Relaxed structures: P63mc GaN(10-10) on P21/m V2O5(001)

4 cells of GaN(10-10) on 3 of V2O5(001), with [1-21-3] along [100]; the film is strained by +4.0% and −3.1% in the plane and +0.2% along its normal. The learned potential PET-MAD placed the film on the substrate, for up to three pairs of terminations. DFT then relaxed up to 6 Å on each side of the interface, with the rest of the substrate held and the rest of the film rigid, and the same atoms of each slab alone.

The interface (56 Ga, 56 N, 90 O and 36 V atoms), relaxed in r2SCAN+rVV10:
238
Lattice="0 6.2482 0 -10.6471 0 0 0 0 53.76" pbc="T T F"
O -7.982 1.88 6.816
O -4.433 1.88 6.816
O -0.884 1.88 6.816
O -7.987 5.883 8.197
O -4.438 5.883 8.197
O -0.889 5.883 8.197
V -7.984 1.484 8.32
V -4.435 1.484 8.32
V -0.886 1.484 8.32
O -9.762 1.509 8.932
O -6.213 1.509 8.932
O -2.664 1.509 8.932
O -7.988 3.382 9.062
O -4.439 3.382 9.062
O -0.889 3.382 9.062
V -7.988 4.907 9.618
V -4.439 4.907 9.618
V -0.89 4.907 9.618
O -9.762 5.21 10.079
O -6.213 5.21 10.079
O -2.664 5.21 10.079
O -7.989 0.82 10.56
O -4.439 0.82 10.56
O -0.89 0.82 10.56
V -9.764 1.134 11.006
V -6.215 1.134 11.006
V -2.665 1.134 11.006
O -9.762 2.663 11.535
O -6.213 2.663 11.535
O -2.664 2.663 11.535
O -7.988 4.529 11.707
O -4.439 4.529 11.707
O -0.89 4.529 11.707
V -9.763 4.567 12.311
V -6.214 4.567 12.311
V -2.665 4.567 12.311
O -9.76 0.152 12.437
O -6.211 0.152 12.437
O -2.662 0.152 12.437
O -7.985 1.953 13.808
O -4.436 1.953 13.808
O -0.887 1.953 13.808
O -9.76 4.147 13.818
O -6.211 4.147 13.818
O -2.662 4.147 13.818
O -7.985 5.948 15.189
O -4.436 5.948 15.189
O -0.887 5.948 15.189
V -7.985 1.554 15.333
V -4.436 1.554 15.333
V -0.887 1.554 15.333
O -9.76 1.559 15.933
O -6.211 1.559 15.933
O -2.662 1.559 15.933
O -7.985 3.425 16.087
O -4.436 3.425 16.087
O -0.887 3.425 16.087
V -7.985 4.974 16.618
V -4.436 4.974 16.618
V -0.887 4.974 16.618
O -9.76 5.287 17.09
O -6.211 5.287 17.09
O -2.662 5.287 17.09
O -7.985 0.85 17.533
O -4.436 0.85 17.533
O -0.887 0.85 17.533
V -9.76 1.163 18.004
V -6.211 1.163 18.004
V -2.662 1.163 18.004
O -9.76 2.712 18.535
O -6.211 2.712 18.535
O -2.662 2.712 18.535
O -7.985 4.577 18.689
O -4.436 4.577 18.689
O -0.887 4.577 18.689
V -9.76 4.583 19.289
V -6.211 4.583 19.289
V -2.662 4.583 19.289
O -9.76 0.189 19.433
O -6.211 0.189 19.433
O -2.662 0.189 19.433
O -7.985 1.99 20.804
O -4.436 1.99 20.804
O -0.887 1.99 20.804
O -9.76 4.184 20.814
O -6.211 4.184 20.814
O -2.662 4.184 20.814
O -4.465 6.013 22.121
O -7.911 6.008 22.243
O -0.956 5.988 22.228
V -7.979 1.625 22.323
V -0.91 1.619 22.32
V -4.424 1.735 22.341
O -9.764 1.586 22.918
O -2.678 1.592 22.903
O -6.201 1.647 22.952
O -4.431 3.523 23.047
O -7.973 3.481 23.075
O -0.919 3.468 23.079
V -4.462 5.118 23.506
V -7.953 5.01 23.637
V -0.909 5.007 23.625
O -9.757 5.31 24.063
O -6.145 5.268 24.202
O -2.752 5.271 24.211
O -4.444 0.877 24.528
O -0.907 0.888 24.543
O -7.972 0.961 24.568
V -9.765 1.249 24.945
V -6.211 1.358 24.995
V -2.674 1.125 25.057
O -2.729 2.714 25.5
O -9.768 2.765 25.501
O -6.2 2.86 25.632
O -0.879 4.634 25.617
O -8.007 4.697 25.636
V -9.79 4.719 26.189
V -2.676 4.493 26.325
O -4.454 4.593 26.344
O -9.778 0.243 26.409
O -6.194 0.376 26.418
V -6.281 4.795 26.407
O -2.624 0.179 26.491
O -2.187 3.799 27.724
O -9.783 4.203 27.739
O -6.789 4.827 27.951
N -8.317 1.456 29.503
Ga -7.428 6.07 29.54
N -5.671 3.058 29.597
Ga -2.117 3.129 29.626
Ga -10.097 4.612 29.6
N -0.372 6.226 29.572
Ga -4.796 1.485 29.767
N -3.059 4.717 29.838
Ga -10.023 1.383 30.286
Ga -7.406 2.896 30.296
N -3.012 1.603 30.366
N -0.368 3.114 30.373
Ga -4.797 4.497 30.404
N -8.36 4.636 30.409
N -5.719 6.217 30.404
Ga -2.032 6.154 30.383
N -9.702 0.8 32.212
N -7.057 2.352 32.224
Ga -0.736 3.756 32.222
Ga -8.736 5.314 32.22
Ga -6.102 0.635 32.252
Ga -3.407 2.215 32.257
N -4.399 3.916 32.277
N -1.713 5.491 32.259
Ga -0.721 0.634 33.147
N -4.388 0.801 33.148
Ga -8.734 2.184 33.14
N -1.714 2.365 33.158
Ga -6.096 3.736 33.154
N -9.708 3.921 33.163
Ga -3.408 5.314 33.151
N -7.055 5.476 33.166
N -0.394 0.019 34.971
Ga -4.741 1.41 34.979
N -8.38 1.581 34.971
Ga -2.08 2.972 34.979
N -5.718 3.143 34.971
Ga -10.065 4.534 34.979
N -3.056 4.705 34.971
Ga -7.403 6.096 34.979
N -5.719 0.018 35.921
Ga -10.064 1.41 35.913
N -3.057 1.581 35.921
Ga -7.402 2.972 35.913
N -0.396 3.143 35.921
Ga -4.74 4.534 35.913
N -8.381 4.705 35.921
Ga -2.078 6.096 35.913
Ga -6.072 0.629 37.74
N -9.711 0.8 37.732
Ga -3.411 2.191 37.74
N -7.049 2.362 37.732
Ga -0.749 3.753 37.74
N -4.387 3.924 37.732
Ga -8.734 5.315 37.74
N -1.725 5.486 37.732
Ga -0.748 0.629 38.674
N -4.388 0.799 38.682
Ga -8.733 2.191 38.674
N -1.727 2.361 38.682
Ga -6.071 3.753 38.674
N -9.712 3.924 38.682
Ga -3.409 5.315 38.674
N -7.05 5.486 38.682
N -0.394 0.019 40.493
Ga -4.741 1.41 40.501
N -8.38 1.581 40.493
Ga -2.08 2.972 40.501
N -5.718 3.143 40.493
Ga -10.065 4.534 40.501
N -3.056 4.705 40.493
Ga -7.403 6.096 40.501
N -5.719 0.018 41.444
Ga -10.064 1.41 41.435
N -3.057 1.581 41.444
Ga -7.402 2.972 41.435
N -0.396 3.143 41.444
Ga -4.74 4.534 41.435
N -8.381 4.705 41.444
Ga -2.078 6.096 41.435
Ga -6.063 0.615 43.273
N -9.705 0.794 43.257
Ga -3.401 2.177 43.273
N -7.043 2.356 43.257
Ga -0.74 3.739 43.273
N -4.381 3.918 43.257
Ga -8.725 5.301 43.273
N -1.719 5.48 43.257
Ga -0.757 0.648 44.143
Ga -8.743 2.21 44.143
Ga -6.081 3.772 44.143
Ga -3.419 5.334 44.143
N -4.388 0.803 44.203
N -1.727 2.365 44.203
N -9.712 3.927 44.203
N -7.05 5.489 44.203
N -0.375 0.001 46.039
N -8.361 1.563 46.039
N -5.699 3.125 46.039
N -3.037 4.687 46.039
Ga -4.729 1.391 46.113
Ga -2.067 2.953 46.113
Ga -10.052 4.515 46.113
Ga -7.39 6.077 46.113
Ga -2.165 0.007 46.654
Ga -10.15 1.569 46.654
Ga -7.488 3.131 46.654
Ga -4.827 4.693 46.654
N -5.708 0.005 46.923
N -3.046 1.567 46.923
N -0.385 3.129 46.923
N -8.37 4.692 46.923

The strained slab of P63mc GaN(10-10) alone (56 Ga and 56 N atoms), relaxed in r2SCAN+rVV10:
112
Lattice="0 6.2482 0 -10.6471 0 0 0 0 30.72" pbc="T T F"
N -0.394 0.04 6.65
N -8.379 1.602 6.65
N -5.718 3.164 6.65
N -3.056 4.726 6.65
Ga -7.499 0.04 6.906
Ga -4.837 1.602 6.906
Ga -2.175 3.164 6.906
Ga -10.161 4.726 6.906
Ga -10.063 1.426 7.45
Ga -7.401 2.988 7.45
Ga -4.739 4.55 7.45
Ga -2.077 6.112 7.45
N -5.709 0.035 7.527
N -3.048 1.597 7.527
N -0.386 3.159 7.527
N -8.371 4.721 7.527
Ga -6.09 0.684 9.417
N -9.721 0.839 9.368
Ga -3.428 2.246 9.417
N -7.059 2.401 9.368
Ga -0.766 3.808 9.417
N -4.397 3.963 9.368
Ga -8.752 5.37 9.417
N -1.735 5.526 9.368
Ga -0.749 0.651 10.289
N -4.391 0.831 10.309
Ga -8.734 2.213 10.289
N -1.729 2.393 10.309
Ga -6.072 3.775 10.289
N -9.714 3.955 10.309
Ga -3.41 5.337 10.289
N -7.053 5.518 10.309
N -0.403 0.057 12.122
Ga -4.75 1.447 12.13
N -8.388 1.619 12.122
Ga -2.088 3.009 12.13
N -5.726 3.181 12.122
Ga -10.073 4.572 12.13
N -3.064 4.743 12.122
Ga -7.412 6.134 12.13
N -5.727 0.056 13.072
Ga -10.072 1.448 13.064
N -3.066 1.618 13.072
Ga -7.41 3.01 13.064
N -0.404 3.18 13.072
Ga -4.748 4.572 13.064
N -8.389 4.742 13.072
Ga -2.087 6.134 13.064
Ga -6.081 0.666 14.891
N -9.719 0.838 14.883
Ga -3.419 2.228 14.891
N -7.057 2.4 14.883
Ga -0.757 3.791 14.891
N -4.395 3.962 14.883
Ga -8.742 5.353 14.891
N -1.734 5.524 14.883
Ga -0.756 0.667 15.825
N -4.397 0.837 15.833
Ga -8.741 2.229 15.825
N -1.735 2.399 15.833
Ga -6.079 3.791 15.825
N -9.72 3.961 15.833
Ga -3.418 5.353 15.825
N -7.058 5.523 15.833
N -0.403 0.057 17.644
N -8.388 1.619 17.644
N -5.726 3.181 17.644
N -3.064 4.743 17.644
Ga -4.75 1.447 17.652
Ga -2.088 3.009 17.652
Ga -10.073 4.572 17.652
Ga -7.412 6.134 17.652
N -5.727 0.056 18.595
Ga -10.072 1.448 18.586
N -3.066 1.618 18.595
Ga -7.41 3.01 18.586
N -0.404 3.18 18.595
Ga -4.748 4.572 18.586
N -8.389 4.742 18.595
Ga -2.087 6.134 18.586
Ga -6.071 0.653 20.424
N -9.713 0.832 20.408
Ga -3.409 2.215 20.424
N -7.051 2.394 20.408
Ga -0.748 3.777 20.424
N -4.389 3.956 20.408
Ga -8.733 5.339 20.424
N -1.728 5.518 20.408
Ga -0.766 0.686 21.294
Ga -8.751 2.248 21.294
Ga -6.089 3.81 21.294
Ga -3.428 5.372 21.294
N -4.397 0.841 21.354
N -1.735 2.403 21.354
N -9.72 3.965 21.354
N -7.058 5.527 21.354
N -0.384 0.038 23.191
N -8.369 1.6 23.191
N -5.707 3.163 23.191
N -3.045 4.725 23.191
Ga -4.737 1.428 23.264
Ga -2.075 2.99 23.264
Ga -10.06 4.552 23.264
Ga -7.399 6.114 23.264
Ga -2.173 0.045 23.805
Ga -10.158 1.607 23.805
Ga -7.497 3.169 23.805
Ga -4.835 4.731 23.805
N -5.716 0.043 24.075
N -3.055 1.605 24.075
N -0.393 3.167 24.075
N -8.378 4.729 24.075
